Relaxed structures: Cmcm Ca3VN3(100) on P21/c TaON(100)

1 cell of Ca3VN3(100) on 2 of TaON(100), with [001] along [010]; the film is strained by +0.3% and −0.3% in the plane and +0.1% along its normal. The learned potential PET-MAD placed the film on the substrate, for up to three pairs of terminations. DFT then relaxed up to 6 Å on each side of the interface, with the rest of the substrate held and the rest of the film rigid, and the same atoms of each slab alone.

The interface (36 Ca, 68 N, 32 O, 32 Ta and 12 V atoms), relaxed in r2SCAN+rVV10:
180
Lattice="5.0313 0 0 0 10.3478 0 0 0 60.48" pbc="T T F"
O 1.169 0.209 7.567
O 1.349 2.797 7.567
O 1.169 5.383 7.567
O 1.349 7.971 7.567
Ta 2.158 1.402 8.709
Ta 0.357 3.987 8.712
Ta 2.158 6.575 8.709
Ta 0.357 9.161 8.712
N 3.767 0.172 9.3
N 3.779 2.757 9.302
N 3.767 5.346 9.3
N 3.779 7.931 9.302
N 1.295 0.059 10.054
N 1.22 2.645 10.055
N 1.295 5.233 10.054
N 1.22 7.819 10.055
Ta 4.754 1.399 10.669
Ta 2.793 3.986 10.667
Ta 4.754 6.573 10.669
Ta 2.793 9.16 10.667
O 3.395 2.288 11.795
O 4.152 4.875 11.794
O 3.395 7.462 11.795
O 4.152 10.049 11.794
O 0.858 1.373 12.448
O 1.659 3.96 12.446
O 0.858 6.547 12.448
O 1.659 9.134 12.446
Ta 2.291 2.242 13.551
Ta 0.225 4.829 13.551
Ta 2.291 7.416 13.551
Ta 0.225 10.003 13.551
N 3.742 0.995 14.283
N 3.805 3.582 14.283
N 3.742 6.169 14.283
N 3.805 8.756 14.283
N 1.29 0.886 14.842
N 1.226 3.473 14.842
N 1.29 6.06 14.842
N 1.226 8.647 14.842
Ta 4.807 2.226 15.573
Ta 2.74 4.813 15.573
Ta 4.807 7.4 15.573
Ta 2.74 9.987 15.573
O 4.168 0.496 16.697
O 3.379 3.083 16.697
O 4.168 5.67 16.697
O 3.379 8.257 16.697
O 0.864 2.208 17.315
O 1.652 4.795 17.315
O 0.864 7.382 17.315
O 1.652 9.969 17.315
Ta 0.225 0.478 18.439
Ta 2.291 3.065 18.439
Ta 0.225 5.652 18.439
Ta 2.291 8.239 18.439
N 3.742 1.818 19.17
N 3.805 4.405 19.17
N 3.742 6.992 19.17
N 3.805 9.579 19.17
N 1.29 1.709 19.73
N 1.226 4.296 19.73
N 1.29 6.883 19.73
N 1.226 9.47 19.73
Ta 2.74 0.463 20.461
Ta 4.807 3.049 20.461
Ta 2.74 5.636 20.461
Ta 4.807 8.223 20.461
O 4.138 1.349 21.602
O 3.357 3.878 21.593
O 4.177 6.497 21.555
O 3.361 9.081 21.567
O 1.614 0.451 22.23
O 0.836 3.046 22.225
O 1.661 5.614 22.196
O 0.875 8.211 22.194
Ta 2.276 3.88 23.347
Ta 0.228 6.509 23.271
Ta 2.333 9.106 23.345
Ta 0.174 1.297 23.35
N 3.79 0.045 23.941
N 3.81 5.245 23.907
N 3.806 7.821 24.018
N 3.721 2.673 24.281
N 1.209 2.579 24.643
N 1.249 5.18 24.631
N 1.284 7.736 24.634
N 1.254 10.31 24.716
Ta 2.795 6.487 25.171
Ta 2.633 1.281 25.337
Ta 4.825 4.015 25.38
Ta 4.885 8.929 25.526
O 3.997 0.148 26.293
O 3.447 5.152 26.441
O 3.379 7.772 26.529
O 0.215 3.484 27.088
N 2.463 1.607 27.32
N 0.564 8.977 27.441
Ca 0.189 1.318 27.571
Ca 2.777 9.531 27.873
Ca 2.919 6.113 28.514
V 2.721 2.191 29.101
V 0.332 8.176 29.118
N 0.271 6.436 29.216
Ca 0.28 4.111 29.262
N 2.798 3.9 29.42
N 2.751 1.095 30.517
N 0.292 8.973 30.742
Ca 0.252 1.137 31.023
Ca 2.797 8.929 31.063
Ca 0.272 6.38 31.596
Ca 2.782 4.119 31.707
N 0.262 3.88 31.888
N 2.791 6.483 31.896
Ca 2.783 1.104 33.507
N 0.267 1.288 33.503
V 0.266 3.108 33.503
V 2.784 7.194 33.505
N 2.784 9.015 33.503
Ca 0.267 9.198 33.503
N 0.269 3.86 35.146
N 2.782 6.441 35.146
Ca 2.783 3.975 35.323
Ca 0.267 6.327 35.32
Ca 0.267 1.155 35.939
Ca 2.783 9.146 35.939
N 2.783 1.26 36.12
N 0.268 9.04 36.115
V 2.784 2.02 37.757
N 2.784 3.841 37.755
Ca 0.267 4.024 37.755
Ca 2.783 6.278 37.76
N 0.267 6.462 37.755
V 0.266 8.282 37.755
N 2.782 1.267 39.398
N 0.269 9.034 39.398
Ca 0.267 1.153 39.573
Ca 2.783 9.149 39.575
Ca 2.783 3.972 40.191
Ca 0.267 6.329 40.191
N 0.268 3.866 40.368
N 2.783 6.434 40.372
Ca 2.783 1.104 42.012
N 0.267 1.288 42.007
V 0.266 3.108 42.008
V 2.784 7.194 42.01
N 2.784 9.015 42.008
Ca 0.267 9.198 42.007
N 0.269 3.86 43.65
N 2.782 6.441 43.65
Ca 2.783 3.975 43.827
Ca 0.267 6.327 43.825
Ca 0.267 1.155 44.444
Ca 2.783 9.146 44.443
N 2.783 1.26 44.624
N 0.268 9.04 44.62
V 2.784 2.02 46.262
N 2.784 3.841 46.26
Ca 0.267 4.024 46.26
Ca 2.783 6.278 46.264
N 0.267 6.462 46.259
V 0.266 8.282 46.26
N 2.774 1.255 47.885
N 0.258 9.053 47.881
Ca 0.261 1.186 48.032
Ca 2.778 9.12 48.03
Ca 2.782 3.975 48.675
Ca 0.265 6.314 48.677
N 0.263 3.836 48.838
N 2.78 6.459 48.842
Ca 2.776 1.03 50.398
N 0.258 1.268 50.4
N 2.774 9.031 50.394
Ca 0.26 9.268 50.389
V 0.267 3.068 50.482
V 2.783 7.23 50.483
N 0.255 3.983 52.005
N 2.773 6.323 52.011
Ca 2.777 4.096 52.295
Ca 0.261 6.204 52.299

The strained slab of Cmcm Ca3VN3(100) alone (36 Ca, 36 N and 12 V atoms), relaxed in r2SCAN+rVV10:
84
Lattice="5.0313 0 0 0 10.3478 0 0 0 38.4" pbc="T T F"
Ca 0.007 1.033 6.778
Ca 2.523 9.253 6.783
N 2.515 1.145 7.031
N 0 9.142 7.036
V 2.528 2.052 8.576
V 0.013 8.229 8.577
N 2.525 3.85 8.665
Ca 0.013 4.081 8.706
Ca 2.529 6.199 8.703
N 0.01 6.432 8.662
N 2.529 1.287 10.219
N 0.013 8.99 10.222
Ca 0.014 1.137 10.38
Ca 2.529 9.139 10.382
Ca 2.529 3.92 11.053
Ca 0.014 6.362 11.052
N 0.013 3.873 11.202
N 2.529 6.409 11.203
Ca 2.531 1.092 12.827
N 0.014 1.276 12.822
V 0.013 3.097 12.823
V 2.531 7.183 12.825
N 2.531 9.004 12.823
Ca 0.014 9.187 12.823
N 0.016 3.849 14.466
N 2.529 6.429 14.465
Ca 2.53 3.964 14.643
Ca 0.014 6.316 14.64
Ca 0.015 1.144 15.259
Ca 2.53 9.135 15.258
N 2.53 1.249 15.439
N 0.015 9.029 15.435
V 2.531 2.009 17.077
N 2.531 3.83 17.075
Ca 0.014 4.013 17.075
Ca 2.531 6.266 17.079
N 0.014 6.45 17.075
V 0.013 8.271 17.075
N 2.529 1.256 18.718
N 0.016 9.023 18.718
Ca 0.014 1.142 18.892
Ca 2.53 9.138 18.895
Ca 2.53 3.961 19.511
Ca 0.015 6.318 19.511
N 0.015 3.855 19.688
N 2.53 6.423 19.692
Ca 2.531 1.092 21.332
N 0.014 1.276 21.327
V 0.013 3.097 21.327
V 2.531 7.183 21.329
N 2.531 9.004 21.327
Ca 0.014 9.187 21.327
N 0.016 3.849 22.97
N 2.529 6.429 22.97
Ca 2.53 3.964 23.147
Ca 0.014 6.316 23.145
Ca 0.015 1.144 23.764
Ca 2.53 9.135 23.763
N 2.53 1.249 23.944
N 0.015 9.029 23.94
V 2.531 2.009 25.582
N 2.531 3.83 25.58
Ca 0.014 4.013 25.579
Ca 2.531 6.266 25.584
N 0.014 6.45 25.579
V 0.013 8.271 25.58
N 2.521 1.244 27.205
N 0.005 9.041 27.201
Ca 0.008 1.175 27.351
Ca 2.525 9.109 27.35
Ca 2.529 3.964 27.995
Ca 0.012 6.303 27.997
N 0.01 3.824 28.158
N 2.527 6.447 28.162
Ca 2.524 1.018 29.718
N 0.005 1.256 29.72
N 2.521 9.02 29.714
Ca 0.007 9.256 29.709
V 0.014 3.057 29.801
V 2.53 7.219 29.802
N 0.002 3.971 31.325
N 2.52 6.312 31.331
Ca 2.524 4.085 31.615
Ca 0.008 6.193 31.619
